Relaxed crystal structures

Mg3ZrCd4 (P4/mmm), relaxed in r2SCAN+rVV10:
{"group": "P4/mmm", "cell": {"a": 4.711, "c": 7.409}, "sites": [["Mg", "1a", 0, 0, 0], ["Mg", "1b", 0, 0, 0.5], ["Mg", "1c", 0.5, 0.5, 0], ["Zr", "1d", 0.5, 0.5, 0.5], ["Cd", "4i", 0, 0.5, 0.246]]}

MgZrIn2 (I4/mmm), relaxed in r2SCAN+rVV10:
{"group": "I4/mmm", "cell": {"a": 4.261, "c": 19.193}, "sites": [["Mg", "4c", 0, 0.5, 0], ["Zr", "4e", 0, 0, 0.1237], ["In", "4d", 0, 0.5, 0.25], ["In", "4e", 0, 0, 0.3873]]}

Mg8Zr (I4/mmm), relaxed in r2SCAN+rVV10:
{"group": "I4/mmm", "cell": {"a": 10.592, "c": 3.553}, "sites": [["Mg", "8h", 0.3331, 0.3331, 0], ["Mg", "8i", 0.3283, 0, 0], ["Zr", "2a", 0, 0, 0]]}

Mg4Zr3 (I4/mmm), relaxed in r2SCAN+rVV10:
{"group": "I4/mmm", "cell": {"a": 3.154, "c": 31.5}, "sites": [["Mg", "4e", 0, 0, 0.14], ["Mg", "4e", 0, 0, 0.4292], ["Zr", "2a", 0, 0, 0], ["Zr", "4e", 0, 0, 0.2856]]}

MgZrZn2 (P4/mmm), relaxed in r2SCAN+rVV10:
{"group": "P4/mmm", "cell": {"a": 4.459, "c": 3.548}, "sites": [["Mg", "1a", 0, 0, 0], ["Zr", "1c", 0.5, 0.5, 0], ["Zn", "2e", 0, 0.5, 0.5]]}

YMg6Zr (P4/mmm), relaxed in r2SCAN+rVV10:
{"group": "P4/mmm", "cell": {"a": 6.452, "c": 4.518}, "sites": [["Y", "1a", 0, 0, 0], ["Mg", "2f", 0, 0.5, 0], ["Mg", "4k", 0.2564, 0.2564, 0.5], ["Zr", "1c", 0.5, 0.5, 0]]}

MgZr2 (R-3m), relaxed in r2SCAN+rVV10:
{"group": "R-3m", "cell": {"a": 3.227, "c": 23.271}, "sites": [["Mg", "3a", 0, 0, 0], ["Zr", "6c", 0, 0, 0.2194]]}

MgZr3Os2 (P4/mmm), relaxed in r2SCAN+rVV10:
{"group": "P4/mmm", "cell": {"a": 3.297, "c": 10.241}, "sites": [["Mg", "1a", 0, 0, 0], ["Zr", "1d", 0.5, 0.5, 0.5], ["Zr", "2h", 0.5, 0.5, 0.1853], ["Os", "2g", 0, 0, 0.3396]]}

MgZr3 (Pm-3m), relaxed in r2SCAN+rVV10:
{"group": "Pm-3m", "cell": {"a": 4.465}, "sites": [["Mg", "1a", 0, 0, 0], ["Zr", "3c", 0, 0.5, 0.5]]}

Mg (Fm-3m), relaxed in r2SCAN+rVV10:
{"group": "Fm-3m", "cell": {"a": 4.49}, "sites": [["Mg", "4a", 0, 0, 0]]}
